Relaxed point defects in Cu2ZnSiTe4 (I-4)

Each is one defect in a periodic cell, named by the atoms that it adds and removes. Nearby atoms may have rearranged, and its site needn't be the most stable one. Unless it was free, the lattice is the bulk crystal's, which may come from another functional.

One interstitial H atom (Cu12HSi6Te24Zn6, charge +1), loosely relaxed in r2SCAN:
49
Lattice="2.9925 -8.9774 -5.9359 2.9925 8.9774 -5.9359 8.9774 -2.9925 5.9359" pbc="T T T"
Cu 5.983 -2.99 -8.922
Zn 9.043 -0.073 -8.794
Cu 5.647 3.257 -8.59
Te 4.533 -4.467 -7.431
Te 7.414 -1.542 -7.391
Te 4.468 1.438 -7.353
Si 6.076 -5.93 -6.039
Cu 3.018 -2.98 -5.962
Cu 8.98 -2.999 -5.926
Si 6.003 -0.01 -5.91
Si 11.961 -0.029 -5.934
Si 5.972 5.997 -5.907
Te 4.628 -7.619 -4.666
Te 7.511 -4.535 -4.457
Te 13.48 -4.544 -4.474
Te 4.463 -1.458 -4.469
Te 10.437 -1.452 -4.462
Te 7.525 1.449 -4.469
Te 4.463 4.527 -4.465
H 3.838 -6.365 -3.685
Cu 8.984 -6 -2.987
Zn 5.981 -2.985 -2.98
Zn 11.938 -3.029 -2.998
Cu 2.993 -0.004 -2.986
Cu 8.969 -0.006 -2.957
Zn 6.021 3.002 -2.991
Zn 11.94 2.996 -2.967
Cu 8.968 5.979 -2.975
Te 10.412 -10.491 -1.493
Te 7.551 -7.454 -1.457
Te 10.413 -4.529 -1.477
Te 1.553 -1.488 -1.485
Te 7.53 -1.492 -1.47
Te 4.473 1.462 -1.512
Te 10.424 1.463 -1.47
Te 7.529 4.514 -1.467
Te 4.465 -4.484 -1.418
Cu 11.911 5.935 -0.065
Cu 6.006 -5.997 0.011
Si 8.981 -3.004 -0.004
Cu 5.998 -0.006 -0.013
Cu 11.956 0.002 0.019
Si 8.977 2.985 -0.02
Te 10.478 -7.487 1.424
Te 7.458 1.541 1.448
Te 7.451 -4.437 1.468
Te 4.523 -1.531 1.466
Te 10.488 -1.547 1.472
Zn 8.966 -0.003 2.943

One interstitial H atom (Cu12HSi6Te24Zn6, charge -1), loosely relaxed in r2SCAN:
49
Lattice="2.9925 -8.9774 -5.9359 2.9925 8.9774 -5.9359 8.9774 -2.9925 5.9359" pbc="T T T"
Cu 5.96 -2.958 -8.84
Te 4.53 -4.483 -7.38
Te 7.469 -1.486 -7.415
Te 4.577 1.546 -7.393
H 4.675 4.667 -7.235
Si 5.557 5.536 -6.365
Si 6.008 -6.011 -5.947
Cu 2.993 -2.993 -5.921
Cu 9.012 -2.974 -5.948
Si 6.022 0.01 -5.942
Cu 2.995 2.969 -5.882
Te 4.527 -7.489 -4.492
Te 7.541 -4.534 -4.5
Te 13.501 -4.522 -4.455
Te 4.497 -1.446 -4.481
Te 10.478 -1.431 -4.466
Te 7.525 1.467 -4.455
Te 4.395 4.473 -4.332
Zn 6.132 -9.083 -3.074
Cu 3.082 -6.019 -3.023
Cu 8.995 -5.996 -2.985
Zn 6.039 -2.983 -2.988
Zn 12 -2.966 -2.951
Cu 3.034 0.031 -3.004
Cu 9.02 0.03 -2.952
Zn 6.01 2.991 -2.92
Te 10.423 -10.508 -1.479
Te 7.554 -7.494 -1.492
Te 4.576 -4.59 -1.546
Te 10.442 -4.514 -1.479
Te 7.558 -1.462 -1.471
Te 1.515 -1.38 -1.527
Te 7.579 4.527 -1.47
Te 4.483 1.445 -1.447
Te 10.469 1.506 -1.449
Cu 11.963 -11.95 -0.004
Si 9.014 -8.968 -0.011
Cu 6.041 -6.043 -0.018
Si 8.968 -3.019 -0.013
Si 8.988 2.99 0.009
Cu 5.948 -0.105 0.073
Te 4.394 -1.712 1.32
Te 7.428 -4.444 1.436
Te 10.518 -7.53 1.49
Te 10.476 -1.562 1.451
Te 7.459 1.514 1.453
Zn 8.989 -5.911 2.949
Cu 5.949 -2.929 2.893
Zn 8.979 -0.01 2.968

One interstitial H atom (Cu12HSi6Te24Zn6, atomic moments summing to 0.6 μB), loosely relaxed in r2SCAN:
49
Lattice="2.9925 -8.9774 -5.9359 2.9925 8.9774 -5.9359 8.9774 -2.9925 5.9359" pbc="T T T"
Cu 5.963 -2.946 -8.953
Zn 9.029 -0.107 -8.778
Cu 5.728 3.201 -8.658
Te 4.476 -4.382 -7.489
Te 7.411 -1.57 -7.367
Te 4.494 1.454 -7.368
Si 6.02 -5.896 -5.988
Cu 3.016 -2.961 -5.952
Cu 9.019 -2.98 -5.925
Si 6.002 -0.017 -5.913
Si 11.966 -0.007 -5.934
Cu 2.987 2.983 -5.911
Si 5.968 5.984 -5.908
Te 4.605 -7.784 -4.645
Te 13.449 -4.528 -4.507
Te 4.475 -1.459 -4.461
Te 10.454 -1.439 -4.462
Te 7.52 1.452 -4.474
Te 4.455 4.53 -4.453
Te 7.581 -4.468 -4.429
H 3.95 -6.404 -3.737
Cu 8.986 -5.983 -2.967
Zn 6.026 -2.97 -2.974
Zn 11.939 -3.023 -2.98
Cu 2.996 -0.01 -2.981
Cu 8.97 -0.005 -2.958
Zn 5.985 2.967 -2.971
Zn 11.946 2.975 -2.978
Cu 8.975 5.967 -2.966
Te 10.408 -10.467 -1.505
Te 7.535 -7.453 -1.465
Te 1.541 -1.501 -1.491
Te 4.455 1.454 -1.485
Te 10.425 1.458 -1.46
Te 7.518 4.499 -1.477
Te 4.467 -4.474 -1.439
Te 10.423 -4.52 -1.449
Te 7.527 -1.465 -1.442
Cu 11.86 5.925 -0.095
Cu 5.995 -5.988 0.001
Si 8.982 -2.99 -0.003
Cu 5.972 -0.005 0.001
Si 8.952 2.973 -0.014
Te 10.501 -7.493 1.426
Te 7.419 1.544 1.445
Te 7.456 -4.443 1.463
Te 4.526 -1.556 1.474
Te 10.486 -1.543 1.487
Zn 8.964 0.041 2.935
